Relaxed structures from a DFT study of these cases:
- a 2-atom W cluster on Ir(111)
- a single W adatom on Ir(111)
- a 3-atom W cluster on Ir(111)
- a 4-atom W cluster on Ir(111)
- a 5-atom W cluster on Ir(111)
- a 6-atom W cluster on Ir(111)

They can include metastable forms and reference structures, such as a clean host or a free molecule. Learned potentials proposed many of the starting structures, and made any amorphous part.

A slab (Ir64W), relaxed in r2SCAN+rVV10 with the first 32 atoms held:
65
Lattice="10.8442 0 0 5.4221 9.3913 0 0 0 25.1" pbc="T T F"
Ir 1.356 0.783 2
Ir 4.067 0.783 2
Ir 6.778 0.783 2
Ir 9.489 0.783 2
Ir 2.711 3.13 2
Ir 5.422 3.13 2
Ir 8.133 3.13 2
Ir 10.844 3.13 2
Ir 4.067 5.478 2
Ir 6.778 5.478 2
Ir 9.489 5.478 2
Ir 12.2 5.478 2
Ir 5.422 7.826 2
Ir 8.133 7.826 2
Ir 10.844 7.826 2
Ir 13.555 7.826 2
Ir 2.711 1.565 4.214
Ir 5.422 1.565 4.214
Ir 8.133 1.565 4.214
Ir 10.844 1.565 4.214
Ir 4.067 3.913 4.214
Ir 6.778 3.913 4.214
Ir 9.489 3.913 4.214
Ir 12.2 3.913 4.214
Ir 5.422 6.261 4.214
Ir 8.133 6.261 4.214
Ir 10.844 6.261 4.214
Ir 13.555 6.261 4.214
Ir 6.778 8.609 4.214
Ir 9.489 8.609 4.214
Ir 12.2 8.609 4.214
Ir 14.911 8.609 4.214
Ir 10.843 0.002 6.385
Ir 4.056 2.353 6.388
Ir 6.788 2.354 6.389
Ir 9.494 2.358 6.393
Ir 12.194 2.357 6.392
Ir 5.421 4.697 6.397
Ir 8.145 4.695 6.393
Ir 10.843 4.695 6.407
Ir 13.542 4.693 6.393
Ir 6.779 7.041 6.385
Ir 9.494 7.034 6.392
Ir 12.191 7.034 6.393
Ir 14.906 7.041 6.385
Ir 8.131 9.39 6.397
Ir 10.843 9.38 6.388
Ir 13.556 9.39 6.397
Ir 1.36 0.764 8.567
Ir 4.074 0.787 8.563
Ir 6.773 0.787 8.563
Ir 9.484 0.766 8.567
Ir 2.744 3.111 8.57
Ir 5.424 3.124 8.563
Ir 8.104 3.113 8.57
Ir 4.082 5.483 8.566
Ir 6.761 5.483 8.567
Ir 5.422 7.826 8.557
Ir 8.119 7.839 8.567
Ir 13.567 7.837 8.566
Ir 10.844 7.864 8.569
Ir 10.847 3.003 8.69
Ir 9.381 5.544 8.69
Ir 12.305 5.54 8.689
W 10.841 4.693 10.307

A slab (Ir64W), relaxed in RPBE with the first 32 atoms held:
65
Lattice="10.9924 0 0 5.4962 9.5197 0 0 0 25.4431" pbc="T T F"
Ir 1.375 0.794 2.027
Ir 4.122 0.794 2.027
Ir 6.871 0.794 2.027
Ir 9.619 0.794 2.027
Ir 2.748 3.173 2.027
Ir 5.496 3.173 2.027
Ir 8.244 3.173 2.027
Ir 10.992 3.173 2.027
Ir 4.122 5.553 2.027
Ir 6.871 5.553 2.027
Ir 9.619 5.553 2.027
Ir 12.367 5.553 2.027
Ir 5.496 7.933 2.027
Ir 8.244 7.933 2.027
Ir 10.992 7.933 2.027
Ir 13.74 7.933 2.027
Ir 2.748 1.586 4.272
Ir 5.496 1.586 4.272
Ir 8.244 1.586 4.272
Ir 10.992 1.586 4.272
Ir 4.122 3.966 4.272
Ir 6.871 3.966 4.272
Ir 9.619 3.966 4.272
Ir 12.367 3.966 4.272
Ir 5.496 6.347 4.272
Ir 8.244 6.347 4.272
Ir 10.992 6.347 4.272
Ir 13.74 6.347 4.272
Ir 6.871 8.727 4.272
Ir 9.619 8.727 4.272
Ir 12.367 8.727 4.272
Ir 15.115 8.727 4.272
Ir 10.993 0.005 6.469
Ir 4.112 2.386 6.472
Ir 6.88 2.385 6.471
Ir 9.623 2.392 6.478
Ir 12.362 2.392 6.479
Ir 5.497 4.763 6.48
Ir 8.257 4.758 6.478
Ir 10.993 4.76 6.485
Ir 13.729 4.759 6.478
Ir 6.875 7.138 6.469
Ir 9.626 7.13 6.479
Ir 12.36 7.13 6.478
Ir 15.112 7.138 6.469
Ir 8.242 9.518 6.48
Ir 10.993 9.508 6.472
Ir 13.744 9.518 6.48
Ir 1.377 0.778 8.68
Ir 4.127 0.796 8.676
Ir 6.863 0.796 8.675
Ir 9.615 0.777 8.68
Ir 2.783 3.153 8.683
Ir 5.495 3.166 8.675
Ir 8.208 3.152 8.683
Ir 4.139 5.559 8.68
Ir 6.854 5.559 8.68
Ir 5.497 7.933 8.67
Ir 8.232 7.944 8.68
Ir 13.754 7.944 8.68
Ir 10.992 7.974 8.683
Ir 10.991 3.046 8.813
Ir 9.507 5.615 8.813
Ir 12.479 5.617 8.813
W 10.994 4.761 10.445

A slab (Ir64W), relaxed in PBEsol with the first 32 atoms held:
65
Lattice="10.834 0 0 5.417 9.3825 0 0 0 25.0764" pbc="T T F"
Ir 1.355 0.782 1.998
Ir 4.063 0.782 1.998
Ir 6.772 0.782 1.998
Ir 9.48 0.782 1.998
Ir 2.708 3.127 1.998
Ir 5.417 3.127 1.998
Ir 8.125 3.127 1.998
Ir 10.834 3.127 1.998
Ir 4.063 5.473 1.998
Ir 6.772 5.473 1.998
Ir 9.48 5.473 1.998
Ir 12.188 5.473 1.998
Ir 5.417 7.819 1.998
Ir 8.125 7.819 1.998
Ir 10.834 7.819 1.998
Ir 13.542 7.819 1.998
Ir 2.708 1.564 4.21
Ir 5.417 1.564 4.21
Ir 8.125 1.564 4.21
Ir 10.834 1.564 4.21
Ir 4.063 3.909 4.21
Ir 6.772 3.909 4.21
Ir 9.48 3.909 4.21
Ir 12.189 3.909 4.21
Ir 5.417 6.255 4.21
Ir 8.125 6.255 4.21
Ir 10.834 6.255 4.21
Ir 13.542 6.255 4.21
Ir 6.772 8.601 4.21
Ir 9.48 8.601 4.21
Ir 12.188 8.601 4.21
Ir 14.897 8.601 4.21
Ir 2.707 -0.001 6.392
Ir 8.128 -0.001 6.392
Ir 10.835 0.004 6.382
Ir 4.054 2.351 6.384
Ir 6.78 2.351 6.385
Ir 9.484 2.355 6.389
Ir 12.185 2.356 6.389
Ir 5.418 4.694 6.392
Ir 8.136 4.69 6.389
Ir 10.835 4.692 6.399
Ir 13.533 4.69 6.389
Ir 6.775 7.035 6.382
Ir 9.487 7.029 6.389
Ir 12.182 7.029 6.389
Ir 14.894 7.036 6.382
Ir 10.834 9.373 6.385
Ir 1.358 0.765 8.559
Ir 4.069 0.785 8.554
Ir 6.765 0.785 8.554
Ir 9.476 0.765 8.558
Ir 2.74 3.11 8.564
Ir 5.417 3.121 8.554
Ir 8.095 3.11 8.564
Ir 4.079 5.479 8.559
Ir 6.755 5.478 8.558
Ir 5.418 7.819 8.55
Ir 8.113 7.83 8.559
Ir 13.555 7.83 8.559
Ir 10.834 7.854 8.564
Ir 10.834 3.005 8.673
Ir 9.374 5.534 8.673
Ir 12.294 5.534 8.673
W 10.833 4.691 10.301

A slab (Ir64W2, net moment 1.1 μB), relaxed in r2SCAN+rVV10 with the first 32 atoms held:
66
Lattice="10.8442 0 0 5.4221 9.3913 0 0 0 25.1" pbc="T T F"
Ir 1.356 0.783 2
Ir 4.067 0.783 2
Ir 6.778 0.783 2
Ir 9.489 0.783 2
Ir 2.711 3.13 2
Ir 5.422 3.13 2
Ir 8.133 3.13 2
Ir 10.844 3.13 2
Ir 4.067 5.478 2
Ir 6.778 5.478 2
Ir 9.489 5.478 2
Ir 12.2 5.478 2
Ir 5.422 7.826 2
Ir 8.133 7.826 2
Ir 10.844 7.826 2
Ir 13.555 7.826 2
Ir 2.711 1.565 4.214
Ir 5.422 1.565 4.214
Ir 8.133 1.565 4.214
Ir 10.844 1.565 4.214
Ir 4.067 3.913 4.214
Ir 6.778 3.913 4.214
Ir 9.489 3.913 4.214
Ir 12.2 3.913 4.214
Ir 5.422 6.261 4.214
Ir 8.133 6.261 4.214
Ir 10.844 6.261 4.214
Ir 13.555 6.261 4.214
Ir 6.778 8.609 4.214
Ir 9.489 8.609 4.214
Ir 12.2 8.609 4.214
Ir 14.911 8.609 4.214
Ir 5.417 0 6.393
Ir 8.143 0.003 6.391
Ir 1.35 2.333 6.391
Ir 4.064 2.343 6.393
Ir 6.78 2.349 6.385
Ir 9.496 2.339 6.403
Ir 2.719 4.693 6.39
Ir 5.429 4.703 6.391
Ir 8.129 4.706 6.403
Ir 10.835 4.69 6.388
Ir 6.775 7.05 6.393
Ir 9.473 7.046 6.391
Ir 4.08 7.051 6.398
Ir 12.201 7.051 6.39
Ir 5.426 9.386 6.393
Ir 8.119 9.383 6.39
Ir 4.106 0.805 8.57
Ir 6.778 0.783 8.565
Ir 5.423 3.131 8.565
Ir 8.123 3.124 8.568
Ir 2.719 3.153 8.569
Ir 10.839 3.155 8.572
Ir 4.033 5.457 8.559
Ir 9.507 5.461 8.572
Ir 12.193 5.474 8.56
Ir 5.336 7.776 8.632
Ir 10.868 7.822 8.569
Ir 13.52 7.808 8.559
Ir 9.417 0.811 8.676
Ir 1.459 0.862 8.703
Ir 6.766 5.402 8.675
Ir 8.254 7.876 8.703
W 0.168 0.042 10.453
W 6.897 7.168 10.452

A slab (Ir64W2, net moment 0.9 μB), relaxed in RPBE with the first 32 atoms held:
66
Lattice="10.9924 0 0 5.4962 9.5197 0 0 0 25.4431" pbc="T T F"
Ir 1.375 0.794 2.027
Ir 4.122 0.794 2.027
Ir 6.871 0.794 2.027
Ir 9.619 0.794 2.027
Ir 2.748 3.173 2.027
Ir 5.496 3.173 2.027
Ir 8.244 3.173 2.027
Ir 10.992 3.173 2.027
Ir 4.122 5.553 2.027
Ir 6.871 5.553 2.027
Ir 9.619 5.553 2.027
Ir 12.367 5.553 2.027
Ir 5.496 7.933 2.027
Ir 8.244 7.933 2.027
Ir 10.992 7.933 2.027
Ir 13.74 7.933 2.027
Ir 2.748 1.586 4.272
Ir 5.496 1.586 4.272
Ir 8.244 1.586 4.272
Ir 10.992 1.586 4.272
Ir 4.122 3.966 4.272
Ir 6.871 3.966 4.272
Ir 9.619 3.966 4.272
Ir 12.367 3.966 4.272
Ir 5.496 6.347 4.272
Ir 8.244 6.347 4.272
Ir 10.992 6.347 4.272
Ir 13.74 6.347 4.272
Ir 6.871 8.727 4.272
Ir 9.619 8.727 4.272
Ir 12.367 8.727 4.272
Ir 15.115 8.727 4.272
Ir 5.492 0.001 6.477
Ir 8.255 0.003 6.475
Ir 1.368 2.364 6.477
Ir 4.121 2.376 6.476
Ir 6.874 2.382 6.471
Ir 9.626 2.369 6.488
Ir 2.755 4.757 6.471
Ir 5.504 4.767 6.475
Ir 8.239 4.772 6.488
Ir 10.983 4.755 6.47
Ir 4.139 7.149 6.485
Ir 6.867 7.147 6.477
Ir 9.601 7.143 6.477
Ir 12.367 7.148 6.471
Ir 5.5 9.513 6.477
Ir 8.23 9.511 6.475
Ir 4.167 0.819 8.682
Ir 6.875 0.795 8.678
Ir 2.758 3.197 8.681
Ir 5.5 3.177 8.678
Ir 8.235 3.167 8.682
Ir 10.987 3.201 8.685
Ir 4.086 5.529 8.671
Ir 9.64 5.534 8.685
Ir 12.358 5.549 8.671
Ir 11.018 7.93 8.681
Ir 13.702 7.913 8.671
Ir 9.547 0.819 8.803
Ir 1.487 0.877 8.827
Ir 6.857 5.478 8.803
Ir 5.402 7.879 8.755
Ir 8.373 7.99 8.827
W 0.171 0.047 10.586
W 6.997 7.264 10.586

A slab (Ir64W2, net moment 0.6 μB), relaxed in PBEsol with the first 32 atoms held:
66
Lattice="10.834 0 0 5.417 9.3825 0 0 0 25.0764" pbc="T T F"
Ir 1.355 0.782 1.998
Ir 4.063 0.782 1.998
Ir 6.772 0.782 1.998
Ir 9.48 0.782 1.998
Ir 2.708 3.127 1.998
Ir 5.417 3.127 1.998
Ir 8.125 3.127 1.998
Ir 10.834 3.127 1.998
Ir 4.063 5.473 1.998
Ir 6.772 5.473 1.998
Ir 9.48 5.473 1.998
Ir 12.188 5.473 1.998
Ir 5.417 7.819 1.998
Ir 8.125 7.819 1.998
Ir 10.834 7.819 1.998
Ir 13.542 7.819 1.998
Ir 2.708 1.564 4.21
Ir 5.417 1.564 4.21
Ir 8.125 1.564 4.21
Ir 10.834 1.564 4.21
Ir 4.063 3.909 4.21
Ir 6.772 3.909 4.21
Ir 9.48 3.909 4.21
Ir 12.189 3.909 4.21
Ir 5.417 6.255 4.21
Ir 8.125 6.255 4.21
Ir 10.834 6.255 4.21
Ir 13.542 6.255 4.21
Ir 6.772 8.601 4.21
Ir 9.48 8.601 4.21
Ir 12.188 8.601 4.21
Ir 14.897 8.601 4.21
Ir 5.414 0 6.388
Ir 8.134 0.002 6.387
Ir 1.349 2.333 6.388
Ir 4.061 2.343 6.388
Ir 6.774 2.348 6.383
Ir 9.487 2.336 6.399
Ir 2.714 4.688 6.383
Ir 5.423 4.697 6.387
Ir 8.121 4.702 6.399
Ir 10.826 4.687 6.381
Ir 4.074 7.043 6.392
Ir 6.768 7.043 6.389
Ir 9.466 7.038 6.388
Ir 12.188 7.043 6.383
Ir 5.421 9.377 6.389
Ir 8.113 9.375 6.384
Ir 4.104 0.806 8.559
Ir 6.774 0.783 8.556
Ir 2.717 3.149 8.559
Ir 5.419 3.13 8.556
Ir 8.116 3.122 8.561
Ir 10.829 3.152 8.565
Ir 4.029 5.451 8.551
Ir 9.499 5.456 8.565
Ir 12.18 5.468 8.55
Ir 5.328 7.767 8.617
Ir 10.857 7.815 8.559
Ir 13.507 7.8 8.551
Ir 9.413 0.806 8.663
Ir 1.46 0.857 8.685
Ir 6.759 5.403 8.663
Ir 8.243 7.873 8.685
W 0.165 0.042 10.442
W 6.89 7.159 10.442

A slab (Ir64W3), relaxed in r2SCAN+rVV10 with the first 32 atoms held:
67
Lattice="10.8442 0 0 5.4221 9.3913 0 0 0 25.1" pbc="T T F"
Ir 1.356 0.783 2
Ir 4.067 0.783 2
Ir 6.778 0.783 2
Ir 9.489 0.783 2
Ir 2.711 3.13 2
Ir 5.422 3.13 2
Ir 8.133 3.13 2
Ir 10.844 3.13 2
Ir 4.067 5.478 2
Ir 6.778 5.478 2
Ir 9.489 5.478 2
Ir 12.2 5.478 2
Ir 5.422 7.826 2
Ir 8.133 7.826 2
Ir 10.844 7.826 2
Ir 13.555 7.826 2
Ir 2.711 1.565 4.214
Ir 5.422 1.565 4.214
Ir 8.133 1.565 4.214
Ir 10.844 1.565 4.214
Ir 4.067 3.913 4.214
Ir 6.778 3.913 4.214
Ir 9.489 3.913 4.214
Ir 12.2 3.913 4.214
Ir 5.422 6.261 4.214
Ir 8.133 6.261 4.214
Ir 10.844 6.261 4.214
Ir 13.555 6.261 4.214
Ir 6.778 8.609 4.214
Ir 9.489 8.609 4.214
Ir 12.2 8.609 4.214
Ir 14.911 8.609 4.214
Ir 8.134 0.008 6.395
Ir 10.844 0.007 6.395
Ir 4.067 2.355 6.388
Ir 6.798 2.36 6.408
Ir 9.489 2.354 6.385
Ir 12.179 2.36 6.408
Ir 5.429 4.692 6.395
Ir 8.139 4.692 6.385
Ir 10.839 4.693 6.385
Ir 13.549 4.692 6.395
Ir 4.066 7.043 6.384
Ir 6.784 7.04 6.395
Ir 9.489 7.02 6.408
Ir 12.193 7.039 6.395
Ir 8.127 9.388 6.389
Ir 10.85 9.388 6.388
Ir 9.489 0.719 8.636
Ir 1.373 0.762 8.569
Ir 4.067 0.783 8.562
Ir 6.761 0.762 8.569
Ir 2.737 3.126 8.569
Ir 5.396 3.126 8.568
Ir 4.067 5.481 8.565
Ir 6.722 5.51 8.636
Ir 12.254 5.51 8.636
Ir 5.42 7.825 8.565
Ir 13.558 7.824 8.565
Ir 8.124 7.851 8.569
Ir 10.853 7.851 8.569
Ir 8.072 3.095 8.677
Ir 10.906 3.094 8.677
Ir 9.488 5.55 8.677
W 9.488 2.466 10.636
W 8.235 4.635 10.636
W 10.74 4.636 10.635

A slab (Ir64W3), relaxed in RPBE with the first 32 atoms held:
67
Lattice="10.9924 0 0 5.4962 9.5197 0 0 0 25.4431" pbc="T T F"
Ir 1.375 0.794 2.027
Ir 4.122 0.794 2.027
Ir 6.871 0.794 2.027
Ir 9.619 0.794 2.027
Ir 2.748 3.173 2.027
Ir 5.496 3.173 2.027
Ir 8.244 3.173 2.027
Ir 10.992 3.173 2.027
Ir 4.122 5.553 2.027
Ir 6.871 5.553 2.027
Ir 9.619 5.553 2.027
Ir 12.367 5.553 2.027
Ir 5.496 7.933 2.027
Ir 8.244 7.933 2.027
Ir 10.992 7.933 2.027
Ir 13.74 7.933 2.027
Ir 2.748 1.586 4.272
Ir 5.496 1.586 4.272
Ir 8.244 1.586 4.272
Ir 10.992 1.586 4.272
Ir 4.122 3.966 4.272
Ir 6.871 3.966 4.272
Ir 9.619 3.966 4.272
Ir 12.367 3.966 4.272
Ir 5.496 6.347 4.272
Ir 8.244 6.347 4.272
Ir 10.992 6.347 4.272
Ir 13.74 6.347 4.272
Ir 6.871 8.727 4.272
Ir 9.619 8.727 4.272
Ir 12.367 8.727 4.272
Ir 15.115 8.727 4.272
Ir 8.246 0.008 6.479
Ir 10.991 0.009 6.479
Ir 4.122 2.387 6.47
Ir 6.893 2.393 6.494
Ir 9.618 2.387 6.469
Ir 12.344 2.393 6.494
Ir 5.504 4.757 6.479
Ir 8.251 4.756 6.469
Ir 10.986 4.756 6.469
Ir 13.733 4.757 6.479
Ir 4.122 7.14 6.469
Ir 6.877 7.135 6.479
Ir 9.618 7.114 6.494
Ir 12.36 7.135 6.479
Ir 8.239 9.516 6.47
Ir 10.998 9.516 6.47
Ir 1.393 0.771 8.68
Ir 4.122 0.793 8.672
Ir 6.852 0.771 8.68
Ir 2.777 3.168 8.68
Ir 5.468 3.168 8.68
Ir 4.122 5.558 8.677
Ir 5.492 7.931 8.677
Ir 13.745 7.931 8.677
Ir 8.235 7.96 8.68
Ir 11.002 7.96 8.68
Ir 9.618 0.73 8.753
Ir 8.177 3.135 8.802
Ir 11.059 3.135 8.802
Ir 6.815 5.585 8.753
Ir 9.619 5.63 8.801
Ir 12.422 5.585 8.753
W 9.619 2.509 10.781
W 8.356 4.696 10.781
W 10.882 4.696 10.782

A slab (Ir64W3), relaxed in PBEsol with the first 32 atoms held:
67
Lattice="10.834 0 0 5.417 9.3825 0 0 0 25.0764" pbc="T T F"
Ir 1.355 0.782 1.998
Ir 4.063 0.782 1.998
Ir 6.772 0.782 1.998
Ir 9.48 0.782 1.998
Ir 2.708 3.127 1.998
Ir 5.417 3.127 1.998
Ir 8.125 3.127 1.998
Ir 10.834 3.127 1.998
Ir 4.063 5.473 1.998
Ir 6.772 5.473 1.998
Ir 9.48 5.473 1.998
Ir 12.188 5.473 1.998
Ir 5.417 7.819 1.998
Ir 8.125 7.819 1.998
Ir 10.834 7.819 1.998
Ir 13.542 7.819 1.998
Ir 2.708 1.564 4.21
Ir 5.417 1.564 4.21
Ir 8.125 1.564 4.21
Ir 10.834 1.564 4.21
Ir 4.063 3.909 4.21
Ir 6.772 3.909 4.21
Ir 9.48 3.909 4.21
Ir 12.189 3.909 4.21
Ir 5.417 6.255 4.21
Ir 8.125 6.255 4.21
Ir 10.834 6.255 4.21
Ir 13.542 6.255 4.21
Ir 6.772 8.601 4.21
Ir 9.48 8.601 4.21
Ir 12.188 8.601 4.21
Ir 14.897 8.601 4.21
Ir 8.126 0.007 6.391
Ir 10.833 0.007 6.391
Ir 4.063 2.352 6.382
Ir 6.788 2.355 6.402
Ir 9.48 2.352 6.381
Ir 12.171 2.355 6.402
Ir 5.424 4.688 6.391
Ir 8.131 4.688 6.381
Ir 10.829 4.688 6.381
Ir 13.536 4.688 6.391
Ir 4.063 7.037 6.381
Ir 6.777 7.033 6.391
Ir 9.48 7.017 6.402
Ir 12.182 7.033 6.391
Ir 8.12 9.38 6.382
Ir 10.839 9.38 6.382
Ir 9.48 0.723 8.621
Ir 1.371 0.762 8.56
Ir 4.063 0.782 8.551
Ir 6.754 0.762 8.56
Ir 2.735 3.123 8.56
Ir 5.391 3.123 8.56
Ir 4.063 5.477 8.556
Ir 6.72 5.503 8.621
Ir 12.24 5.503 8.621
Ir 5.414 7.817 8.556
Ir 8.117 7.843 8.56
Ir 10.843 7.844 8.56
Ir 13.546 7.817 8.556
Ir 8.063 3.092 8.664
Ir 10.896 3.092 8.664
Ir 9.48 5.545 8.664
W 9.48 2.465 10.626
W 8.229 4.632 10.626
W 10.731 4.632 10.626

A slab (Ir64W4, net moment 0.7 μB), relaxed in r2SCAN+rVV10 with the first 32 atoms held:
68
Lattice="10.8442 0 0 5.4221 9.3913 0 0 0 25.1" pbc="T T F"
Ir 1.356 0.783 2
Ir 4.067 0.783 2
Ir 6.778 0.783 2
Ir 9.489 0.783 2
Ir 2.711 3.13 2
Ir 5.422 3.13 2
Ir 8.133 3.13 2
Ir 10.844 3.13 2
Ir 4.067 5.478 2
Ir 6.778 5.478 2
Ir 9.489 5.478 2
Ir 12.2 5.478 2
Ir 5.422 7.826 2
Ir 8.133 7.826 2
Ir 10.844 7.826 2
Ir 13.555 7.826 2
Ir 2.711 1.565 4.214
Ir 5.422 1.565 4.214
Ir 8.133 1.565 4.214
Ir 10.844 1.565 4.214
Ir 4.067 3.913 4.214
Ir 6.778 3.913 4.214
Ir 9.489 3.913 4.214
Ir 12.2 3.913 4.214
Ir 5.422 6.261 4.214
Ir 8.133 6.261 4.214
Ir 10.844 6.261 4.214
Ir 13.555 6.261 4.214
Ir 6.778 8.609 4.214
Ir 9.489 8.609 4.214
Ir 12.2 8.609 4.214
Ir 14.911 8.609 4.214
Ir 8.134 0.002 6.379
Ir 10.842 0.001 6.379
Ir 9.487 2.345 6.384
Ir 12.184 2.349 6.4
Ir 4.065 2.351 6.391
Ir 6.791 2.351 6.4
Ir 5.42 4.704 6.401
Ir 8.132 4.684 6.402
Ir 10.844 4.683 6.402
Ir 13.556 4.705 6.402
Ir 6.762 7.044 6.407
Ir 9.488 7.04 6.395
Ir 12.215 7.045 6.408
Ir 14.91 7.047 6.386
Ir 8.128 9.388 6.387
Ir 10.848 9.389 6.388
Ir 9.487 0.78 8.543
Ir 1.445 0.802 8.63
Ir 4.066 0.779 8.565
Ir 6.687 0.804 8.63
Ir 2.723 3.142 8.568
Ir 5.407 3.14 8.568
Ir 6.787 5.46 8.578
Ir 9.489 5.493 8.579
Ir 12.189 5.459 8.577
Ir 8.153 7.812 8.568
Ir 10.825 7.813 8.569
Ir 10.889 3.148 8.678
Ir 8.086 3.151 8.676
Ir 4.066 5.462 8.674
Ir 5.473 7.806 8.653
Ir 13.504 7.807 8.653
W 8.137 0.102 10.643
W 10.839 0.107 10.643
W 9.489 2.268 10.615
W 14.912 7.358 10.68

A slab (Ir64W4), relaxed in r2SCAN+rVV10 with the first 32 atoms held:
68
Lattice="10.8442 0 0 5.4221 9.3913 0 0 0 25.1" pbc="T T F"
Ir 1.356 0.783 2
Ir 4.067 0.783 2
Ir 6.778 0.783 2
Ir 9.489 0.783 2
Ir 2.711 3.13 2
Ir 5.422 3.13 2
Ir 8.133 3.13 2
Ir 10.844 3.13 2
Ir 4.067 5.478 2
Ir 6.778 5.478 2
Ir 9.489 5.478 2
Ir 12.2 5.478 2
Ir 5.422 7.826 2
Ir 8.133 7.826 2
Ir 10.844 7.826 2
Ir 13.555 7.826 2
Ir 2.711 1.565 4.214
Ir 5.422 1.565 4.214
Ir 8.133 1.565 4.214
Ir 10.844 1.565 4.214
Ir 4.067 3.913 4.214
Ir 6.778 3.913 4.214
Ir 9.489 3.913 4.214
Ir 12.2 3.913 4.214
Ir 5.422 6.261 4.214
Ir 8.133 6.261 4.214
Ir 10.844 6.261 4.214
Ir 13.555 6.261 4.214
Ir 6.778 8.609 4.214
Ir 9.489 8.609 4.214
Ir 12.2 8.609 4.214
Ir 14.911 8.609 4.214
Ir 0.002 0.004 6.384
Ir 8.13 0.006 6.385
Ir 4.066 2.356 6.393
Ir 6.806 2.364 6.421
Ir 9.489 2.353 6.398
Ir 12.17 2.363 6.418
Ir 2.707 4.689 6.385
Ir 5.425 4.69 6.384
Ir 8.138 4.693 6.398
Ir 10.838 4.692 6.398
Ir 6.782 7.043 6.384
Ir 9.487 7.01 6.418
Ir 12.191 7.043 6.385
Ir 14.908 7.042 6.378
Ir 8.125 9.386 6.393
Ir 10.851 9.387 6.393
Ir 9.489 0.666 8.632
Ir 1.378 0.756 8.576
Ir 4.068 0.783 8.561
Ir 6.756 0.757 8.578
Ir 2.744 3.122 8.576
Ir 5.389 3.124 8.577
Ir 4.065 5.481 8.56
Ir 6.677 5.537 8.632
Ir 12.297 5.535 8.632
Ir 5.418 7.823 8.561
Ir 13.557 7.824 8.56
Ir 8.122 7.859 8.577
Ir 10.854 7.859 8.576
Ir 8.053 3.084 8.703
Ir 10.925 3.081 8.703
Ir 9.487 5.574 8.703
W 9.488 2.277 10.547
W 8.071 4.73 10.547
W 10.901 4.728 10.547
W 9.485 3.911 12.387

A slab (Ir64W4), relaxed in RPBE with the first 32 atoms held:
68
Lattice="10.9924 0 0 5.4962 9.5197 0 0 0 25.4431" pbc="T T F"
Ir 1.375 0.794 2.027
Ir 4.122 0.794 2.027
Ir 6.871 0.794 2.027
Ir 9.619 0.794 2.027
Ir 2.748 3.173 2.027
Ir 5.496 3.173 2.027
Ir 8.244 3.173 2.027
Ir 10.992 3.173 2.027
Ir 4.122 5.553 2.027
Ir 6.871 5.553 2.027
Ir 9.619 5.553 2.027
Ir 12.367 5.553 2.027
Ir 5.496 7.933 2.027
Ir 8.244 7.933 2.027
Ir 10.992 7.933 2.027
Ir 13.74 7.933 2.027
Ir 2.748 1.586 4.272
Ir 5.496 1.586 4.272
Ir 8.244 1.586 4.272
Ir 10.992 1.586 4.272
Ir 4.122 3.966 4.272
Ir 6.871 3.966 4.272
Ir 9.619 3.966 4.272
Ir 12.367 3.966 4.272
Ir 5.496 6.347 4.272
Ir 8.244 6.347 4.272
Ir 10.992 6.347 4.272
Ir 13.74 6.347 4.272
Ir 6.871 8.727 4.272
Ir 9.619 8.727 4.272
Ir 12.367 8.727 4.272
Ir 15.115 8.727 4.272
Ir 8.248 0.001 6.467
Ir 10.99 0.001 6.467
Ir 4.123 2.384 6.476
Ir 6.884 2.381 6.483
Ir 9.619 2.374 6.468
Ir 12.354 2.382 6.484
Ir 8.246 4.746 6.487
Ir 10.992 4.747 6.487
Ir 5.496 4.77 6.487
Ir 13.742 4.769 6.486
Ir 6.853 7.142 6.493
Ir 9.619 7.139 6.477
Ir 12.384 7.142 6.492
Ir 15.115 7.144 6.471
Ir 8.239 9.518 6.473
Ir 10.998 9.518 6.472
Ir 4.122 0.792 8.677
Ir 9.619 0.792 8.661
Ir 2.762 3.185 8.68
Ir 5.483 3.186 8.68
Ir 6.882 5.533 8.689
Ir 12.355 5.533 8.689
Ir 9.618 5.571 8.691
Ir 8.265 7.921 8.68
Ir 10.972 7.92 8.68
Ir 1.468 0.817 8.751
Ir 6.777 0.816 8.751
Ir 8.198 3.192 8.797
Ir 11.039 3.193 8.797
Ir 4.122 5.541 8.786
Ir 5.556 7.912 8.778
Ir 13.681 7.912 8.778
W 8.257 0.115 10.79
W 10.981 0.115 10.79
W 9.62 2.292 10.758
W 15.114 7.483 10.825

A slab (Ir64W4), relaxed in PBEsol with the first 32 atoms held:
68
Lattice="10.834 0 0 5.417 9.3825 0 0 0 25.0764" pbc="T T F"
Ir 1.355 0.782 1.998
Ir 4.063 0.782 1.998
Ir 6.772 0.782 1.998
Ir 9.48 0.782 1.998
Ir 2.708 3.127 1.998
Ir 5.417 3.127 1.998
Ir 8.125 3.127 1.998
Ir 10.834 3.127 1.998
Ir 4.063 5.473 1.998
Ir 6.772 5.473 1.998
Ir 9.48 5.473 1.998
Ir 12.188 5.473 1.998
Ir 5.417 7.819 1.998
Ir 8.125 7.819 1.998
Ir 10.834 7.819 1.998
Ir 13.542 7.819 1.998
Ir 2.708 1.564 4.21
Ir 5.417 1.564 4.21
Ir 8.125 1.564 4.21
Ir 10.834 1.564 4.21
Ir 4.063 3.909 4.21
Ir 6.772 3.909 4.21
Ir 9.48 3.909 4.21
Ir 12.189 3.909 4.21
Ir 5.417 6.255 4.21
Ir 8.125 6.255 4.21
Ir 10.834 6.255 4.21
Ir 13.542 6.255 4.21
Ir 6.772 8.601 4.21
Ir 9.48 8.601 4.21
Ir 12.188 8.601 4.21
Ir 14.897 8.601 4.21
Ir -0.001 0.001 6.377
Ir 8.127 0.001 6.377
Ir 4.063 2.349 6.388
Ir 6.784 2.348 6.394
Ir 9.48 2.344 6.381
Ir 12.177 2.349 6.394
Ir 5.416 4.701 6.399
Ir 8.127 4.68 6.397
Ir 10.833 4.681 6.397
Ir 13.544 4.701 6.399
Ir 6.759 7.037 6.402
Ir 9.48 7.036 6.388
Ir 12.201 7.037 6.402
Ir 14.897 7.041 6.382
Ir 8.121 9.381 6.385
Ir 10.838 9.381 6.385
Ir 9.48 0.776 8.534
Ir 1.439 0.803 8.618
Ir 4.063 0.781 8.557
Ir 6.686 0.803 8.618
Ir 2.722 3.138 8.559
Ir 5.405 3.138 8.559
Ir 6.783 5.454 8.569
Ir 9.479 5.488 8.57
Ir 12.177 5.454 8.57
Ir 5.473 7.797 8.641
Ir 8.145 7.808 8.561
Ir 10.814 7.807 8.56
Ir 13.487 7.798 8.641
Ir 8.082 3.145 8.663
Ir 10.878 3.146 8.662
Ir 4.063 5.458 8.655
W 8.136 0.098 10.639
W 10.824 0.097 10.639
W 9.482 2.254 10.602
W 14.896 7.345 10.665
